Relaxed structures: V(110) on YOF(0001) (rhombohedral oxyfluoride structure)

The metal film is strained to fit the substrate, and the learned potential PET-MAD placed it. DFT then relaxed the substrate's upper half and the film's two nearest planes, with the rest of the film rigid.

The strained film alone (32 V atoms), relaxed in r2SCAN+rVV10:
32
Lattice="5.679 3.2788 0 -3.786 6.5575 0 0 0 30.8831" pbc="T T F"
V -0.68 1.789 19.041
V 4.462 2.578 19.04
V -0.217 4.262 19.034
V 2.401 4.689 19.032
V -2.401 6.23 19.046
V 0.215 6.641 19.03
V 2.841 7.078 19.025
V 1.898 2.18 19.053
V 0.354 0.736 21.043
V 0.849 3.215 21.048
V 3.444 3.619 21.04
V -0.839 7.697 21.045
V -1.306 5.246 21.058
V 1.308 5.663 21.058
V 3.92 6.084 21.054
V 1.764 8.103 21.052
V -0.705 1.766 23.162
V 1.898 2.176 23.162
V -0.232 4.225 23.162
V 2.371 4.635 23.162
V -2.362 6.274 23.162
V 0.241 6.684 23.162
V 2.844 7.094 23.162
V 0.714 9.143 23.162
V 0.359 0.741 25.266
V 0.833 3.2 25.266
V 3.436 3.61 25.266
V -1.297 5.25 25.266
V 1.306 5.66 25.266
V 3.909 6.069 25.266
V -0.824 7.709 25.266
V 1.779 8.119 25.266

The substrate's slab alone (16 F, 16 O and 16 Y atoms), relaxed in r2SCAN+rVV10:
48
Lattice="5.679 3.2788 0 -3.786 6.5575 0 0 0 30.8831" pbc="T T F"
F 1.892 3.277 5.5
F -0.001 6.556 5.5
F 3.785 6.556 5.5
F 1.892 9.835 5.5
Y -0.001 4.37 6.562
Y 3.785 4.37 6.562
Y -1.894 7.649 6.562
Y 1.892 7.649 6.562
O -0.001 2.185 7.127
O 3.785 2.185 7.127
O -1.894 5.464 7.127
O 1.892 5.464 7.127
O 1.893 1.092 8.813
O 0 4.371 8.813
O 3.786 4.371 8.813
O 1.893 7.65 8.813
Y 0 2.185 9.375
Y 3.786 2.185 9.375
Y -1.893 5.464 9.375
Y 1.893 5.464 9.375
F 0 0 10.426
F -1.893 3.279 10.426
F 1.893 3.279 10.426
F 0 6.558 10.426
F 0 2.186 11.783
F 3.786 2.186 11.783
F -1.893 5.465 11.783
F 1.893 5.465 11.783
Y 1.893 3.278 12.832
Y 5.679 3.278 12.832
Y 0 6.557 12.832
Y 3.786 6.557 12.832
O 1.892 1.092 13.394
O -0.001 4.371 13.394
O 3.785 4.371 13.394
O 1.892 7.65 13.394
O 1.892 3.278 15.077
O 5.678 3.278 15.077
O -0.001 6.556 15.077
O 3.785 6.556 15.077
Y 1.892 1.092 15.643
Y -0.001 4.371 15.643
Y 3.785 4.371 15.643
Y 1.892 7.649 15.643
F -0.001 2.185 16.704
F 3.785 2.185 16.704
F -1.894 5.464 16.704
F 1.892 5.464 16.704

The strained film alone (32 V atoms), relaxed in r2SCAN+rVV10:
32
Lattice="5.679 3.2788 0 -3.786 6.5575 0 0 0 30.8831" pbc="T T F"
V -0.333 1.97 19.076
V 2.27 2.38 19.076
V 0.14 4.429 19.076
V 2.743 4.839 19.076
V -1.989 6.479 19.076
V 0.613 6.889 19.076
V 3.216 7.298 19.076
V 1.087 9.348 19.076
V 0.731 0.946 21.08
V -1.399 2.995 21.08
V 1.204 3.405 21.08
V 3.807 3.815 21.08
V -0.926 5.454 21.08
V 1.677 5.864 21.08
V -0.452 7.914 21.08
V 2.15 8.323 21.08
V -0.335 1.971 23.178
V 2.268 2.381 23.178
V 0.139 4.43 23.178
V 2.741 4.84 23.178
V -1.991 6.48 23.178
V 0.612 6.89 23.178
V 3.215 7.299 23.178
V 1.085 9.349 23.178
V 0.73 0.947 25.282
V -1.399 2.996 25.282
V 1.203 3.406 25.282
V 3.806 3.816 25.282
V -0.926 5.455 25.282
V 1.677 5.865 25.282
V -0.453 7.914 25.282
V 2.15 8.324 25.282
